Relaxed structures: P-3m1 Ta2C(01-11) on P4/nmm NaMgAs(101)

6 cells of Ta2C(01-11) on 3 of NaMgAs(101), with [2-1-10] along [1-1-1]; the film is strained by +3.5% and +0.7% in the plane and −1.3% along its normal. The learned potential PET-MAD placed the film on the substrate, for up to three pairs of terminations. DFT then relaxed up to 6 Å on each side of the interface, with the rest of the substrate held and the rest of the film rigid, and the same atoms of each slab alone.

The interface (30 As, 30 C, 30 Mg, 30 Na and 60 Ta atoms), relaxed in r2SCAN+rVV10:
180
Lattice="4.3654 8.321 0 -8.7307 8.321 0 0 0 43.2" pbc="T T F"
Na -4.365 4.242 7.362
Na 0 4.242 7.362
Na -4.365 12.563 7.362
Mg -4.363 7.5 7.595
Mg 0.002 7.5 7.595
Mg -4.363 15.821 7.595
As -2.179 6.188 8.147
As 2.187 6.188 8.147
As -2.179 14.509 8.147
As 0.002 1.614 8.58
As -4.363 9.935 8.58
As 0.002 9.935 8.58
Mg -6.547 8.662 9.328
Mg -2.182 8.662 9.328
Mg 2.184 8.662 9.328
Na -2.182 3.693 9.902
Na -6.548 12.014 9.902
Na -2.182 12.014 9.902
Na -4.362 6.463 10.771
Na 0.004 6.462 10.771
Na -4.362 14.783 10.771
Mg 0.001 1.432 11.219
Mg -4.364 9.753 11.219
Mg 0.001 9.753 11.219
As -6.546 8.456 12.032
As -2.181 8.456 12.032
As 2.185 8.456 12.032
As 0 3.909 12.25
As -4.365 12.23 12.25
As 0 12.23 12.25
Mg -2.183 2.596 13.059
Mg -6.548 10.916 13.059
Mg -2.183 10.916 13.059
Na -2.183 5.944 13.56
Na 2.183 5.944 13.56
Na -2.183 14.264 13.56
Na 0 0.393 14.417
Na -4.365 8.714 14.417
Na 0 8.714 14.417
Mg 0 3.741 14.918
Mg -4.365 12.062 14.918
Mg 0 12.062 14.918
As -2.183 2.427 15.727
As -6.548 10.748 15.727
As -2.183 10.748 15.727
As -4.365 6.199 15.966
As 0 6.199 15.966
As -4.365 14.52 15.966
Mg -2.183 4.886 16.776
Mg 2.183 4.886 16.776
Mg -2.183 13.207 16.776
Na -6.548 8.234 17.276
Na -2.183 8.234 17.276
Na 2.183 8.234 17.276
Na 0 2.683 18.133
Na -4.365 11.004 18.133
Na 0 11.004 18.133
Mg -4.365 6.031 18.634
Mg 0 6.031 18.634
Mg -4.365 14.352 18.634
As -2.185 4.75 19.412
As -0.024 0.151 19.531
As 2.178 4.682 19.479
As 0.054 8.446 19.517
As -2.185 13.096 19.525
As -4.458 8.561 19.946
Mg -2.179 7.24 20.473
Mg -6.687 7.296 20.497
Mg 2.344 7.186 20.602
Na -1.927 10.392 20.664
Na -2.08 2.126 20.962
Na -7.227 10.415 20.994
Na -4.433 12.339 21.371
Na -4.156 5.062 21.556
Na 0.058 5.122 22.027
Mg -0.027 8.419 22.137
Mg -4.291 8.485 22.782
As -0.145 10.931 22.845
As -2.101 7.138 23.078
As 2.02 7.207 23.209
As -0.259 2.492 23.384
Na -2.025 12.912 23.797
Na -2.276 4.46 23.978
Na -6.016 13.129 24.091
Mg 4.236 8.157 24.163
Mg 1.678 9.701 24.16
Mg -1.735 9.479 24.3
Mg -6.769 10.214 24.432
As -4.158 10.883 24.404
As -6.131 7.535 24.476
Ta 1.848 7.329 26.293
Ta -4.012 8.663 26.315
Ta -1.015 1.853 26.436
C 3.901 7.997 26.439
C 1.048 2.457 26.506
Ta 0.385 4.537 26.501
C 2.452 5.243 26.467
Ta -5.426 5.896 26.475
C -3.368 6.572 26.485
C -1.928 9.363 26.472
Ta -2.529 11.523 26.521
C -0.471 12.17 26.474
Ta -1.324 7.257 26.687
Ta 0.151 10.105 26.718
Ta -2.777 4.492 26.827
Ta -7.14 8.659 26.788
Ta -5.648 11.484 26.759
Ta -4.221 14.225 26.792
Ta 0.853 2.535 28.74
Ta 2.288 5.334 28.735
Ta -3.533 6.712 28.732
Ta 3.731 8.102 28.712
Ta -2.078 9.458 28.701
C -1.422 7.349 28.839
Ta -0.61 12.234 28.77
C -2.881 4.59 28.908
C -7.244 8.737 28.893
C 0.033 10.114 28.859
C -5.778 11.523 28.878
C -4.342 14.304 28.88
Ta -2.205 2.448 29.046
Ta -0.754 5.236 29.043
Ta 0.696 8.003 29.01
Ta -5.107 9.392 29.021
Ta -6.581 6.622 29.051
Ta -3.67 12.167 29.057
Ta -3.058 4.668 31.044
Ta -1.603 7.441 31.044
Ta -7.424 8.828 31.044
Ta -0.148 10.215 31.044
Ta -5.969 11.602 31.044
Ta -4.514 14.375 31.044
C -2.403 2.565 31.208
C -0.948 5.338 31.208
C -6.769 6.725 31.208
C 0.507 8.112 31.208
C -5.314 9.499 31.208
C -3.859 12.272 31.208
Ta -0.294 3.236 31.374
Ta 1.161 6.01 31.374
Ta -4.66 7.397 31.374
Ta 2.616 8.784 31.374
Ta -3.205 10.171 31.374
Ta -1.75 12.944 31.374
Ta -2.607 2.669 33.384
Ta -1.152 5.442 33.384
Ta -6.973 6.829 33.384
Ta 0.303 8.216 33.384
Ta -5.518 9.603 33.384
Ta -4.062 12.377 33.384
Ta 0.155 1.231 33.639
C -0.493 3.335 33.551
Ta 1.61 4.004 33.639
Ta -4.211 5.391 33.639
C 0.962 6.109 33.551
Ta 3.065 6.778 33.639
C -4.859 7.496 33.551
Ta -2.756 8.165 33.639
C 2.417 8.882 33.551
C -3.403 10.269 33.551
Ta -1.3 10.939 33.639
C -1.948 13.043 33.551
Ta -0.563 3.385 35.652
Ta 0.892 6.159 35.652
Ta -4.929 7.545 35.652
Ta 2.347 8.932 35.652
Ta -3.474 10.319 35.652
Ta -2.018 13.093 35.652
C 0.037 1.305 35.944
C 1.492 4.079 35.944
C -4.328 5.466 35.944
Ta -2.295 6.174 35.878
C 2.947 6.853 35.944
C -2.873 8.24 35.944
Ta -0.84 8.947 35.878
Ta -6.66 10.334 35.878
C -1.418 11.013 35.944
Ta 0.615 11.721 35.878
Ta -5.205 13.108 35.878
Ta -3.75 15.881 35.878

The strained slab of P-3m1 Ta2C(01-11) alone (30 C and 60 Ta atoms), relaxed in r2SCAN+rVV10:
90
Lattice="4.3654 8.321 0 -8.7307 8.321 0 0 0 23.04" pbc="T T F"
C 0.962 2.451 6.725
C 2.417 5.224 6.725
C -3.404 6.611 6.725
C 3.872 7.998 6.725
C -1.949 9.385 6.725
C -0.494 12.159 6.725
Ta -1.09 1.76 6.83
Ta 0.365 4.534 6.83
Ta -5.456 5.92 6.83
Ta 1.82 7.307 6.83
Ta -4 8.694 6.83
Ta -2.545 11.468 6.83
Ta -2.819 4.537 7.055
Ta -1.364 7.31 7.055
Ta -7.184 8.697 7.055
Ta 0.091 10.084 7.055
Ta -5.729 11.471 7.055
Ta -4.274 14.244 7.055
Ta 0.809 2.557 9.05
Ta 2.264 5.33 9.05
Ta -3.556 6.717 9.05
Ta 3.719 8.104 9.05
Ta -2.101 9.491 9.05
Ta -0.646 12.264 9.05
C -2.905 4.6 9.185
C -1.449 7.374 9.185
C -7.27 8.761 9.185
C 0.006 10.147 9.185
C -5.815 11.534 9.185
C -4.36 14.308 9.185
Ta -2.242 2.487 9.355
Ta -0.787 5.261 9.355
Ta -6.607 6.648 9.355
Ta 0.669 8.035 9.355
Ta -5.152 9.421 9.355
Ta -3.697 12.195 9.355
Ta -3.087 4.694 11.356
Ta -1.631 7.468 11.356
Ta -7.452 8.855 11.356
Ta -0.176 10.241 11.356
Ta -5.997 11.628 11.356
Ta -4.542 14.402 11.356
C -2.432 2.591 11.521
C -0.976 5.365 11.521
C -6.797 6.752 11.521
C 0.479 8.138 11.521
C -5.342 9.525 11.521
C -3.887 12.299 11.521
Ta -0.323 3.263 11.687
Ta 1.133 6.037 11.687
Ta -4.688 7.423 11.687
Ta 2.588 8.81 11.687
Ta -3.233 10.197 11.687
Ta -1.778 12.971 11.687
Ta -2.635 2.695 13.696
Ta -1.18 5.469 13.696
Ta -7.001 6.856 13.696
Ta 0.275 8.243 13.696
Ta -5.546 9.63 13.696
Ta -4.09 12.403 13.696
C -0.521 3.362 13.864
C 0.934 6.135 13.864
C -4.887 7.522 13.864
C 2.389 8.909 13.864
C -3.431 10.296 13.864
C -1.976 13.069 13.864
Ta 0.126 1.257 13.951
Ta 1.582 4.031 13.951
Ta -4.239 5.418 13.951
Ta 3.037 6.805 13.951
Ta -2.784 8.192 13.951
Ta -1.329 10.965 13.951
Ta -0.591 3.412 15.965
Ta 0.864 6.185 15.965
Ta -4.957 7.572 15.965
Ta 2.319 8.959 15.965
Ta -3.502 10.346 15.965
Ta -2.046 13.119 15.965
Ta -2.323 6.2 16.19
Ta -0.868 8.974 16.19
Ta -6.688 10.361 16.19
Ta 0.587 11.748 16.19
Ta -5.233 13.134 16.19
Ta -3.778 15.908 16.19
C 0.009 1.332 16.256
C 1.464 4.106 16.256
C -4.356 5.492 16.256
C 2.919 6.879 16.256
C -2.901 8.266 16.256
C -1.446 11.04 16.256
